Relaxed point defects in Sm3IrIn5 (P-62m)

Each is one defect in a periodic cell, named by the atoms that it adds and removes. Nearby atoms may have rearranged, and its site needn't be the most stable one. Unless it was free, the lattice is the bulk crystal's, which may come from another functional.

One In vacancy (In29Ir6Sm18), relaxed in PBEsol:
53
Lattice="3.7311 -6.4625 8.9819 -7.4622 0 8.9819 0 0 -26.9457" pbc="T T T"
In -0.869 -1.537 -20.209
Sm -2.906 0.001 -17.965
Sm 1.468 -2.544 -17.917
In -0.012 -4.343 -15.718
In -3.731 -2.154 -15.716
In -0.885 -1.536 -15.719
Sm 0.821 -6.46 -13.471
Sm -2.281 -3.932 -13.469
Sm -5.996 -2.521 -13.469
Sm 1.465 -2.538 -13.522
Sm -2.917 -0.009 -13.469
Ir 0.009 -0.017 -13.472
In 0.003 -4.302 -11.228
In -3.731 -2.154 -11.168
In -0.887 -1.538 -11.232
Ir -3.725 -6.437 -8.984
Ir -7.443 -0.018 -8.984
Ir -0.025 -0.008 -8.984
Sm -2.262 -3.92 -8.935
In -1.958 -6.461 -6.737
In -4.574 -4.856 -6.737
In 0.036 -4.301 -6.736
In -0.97 -1.534 -6.737
In -5.649 -0.073 -6.737
Ir -3.721 -6.446 -4.49
Sm -2.266 -3.925 -4.54
Sm 1.453 -2.522 -4.489
Sm -2.931 0 -4.54
In -3.731 -2.154 -2.306
In -1.956 -6.461 -2.25
In -4.608 -4.933 -2.243
In 2.835 -4.942 -2.245
In -0.007 -4.309 -2.246
In -0.886 -1.524 -2.243
In -5.699 -0.005 -2.243
Sm 0.795 -6.462 0.047
Sm -2.279 -3.934 -0.005
Sm -5.999 -2.522 -0.005
Sm 1.453 -2.517 -0.001
Sm -2.916 -0.006 -0.005
In -4.572 -4.949 2.245
In 2.843 -4.928 2.245
In -0.024 -4.28 2.246
In -3.731 -2.154 2.24
In -0.89 -1.485 2.245
In -5.731 -0.029 2.245
Ir 3.712 -6.462 4.492
Sm -2.274 -3.943 4.493
In 2.842 -4.926 6.732
In 0.004 -4.314 6.736
In -3.731 -2.154 6.735
Sm -2.277 -3.946 8.981
In -1.966 -6.447 15.719
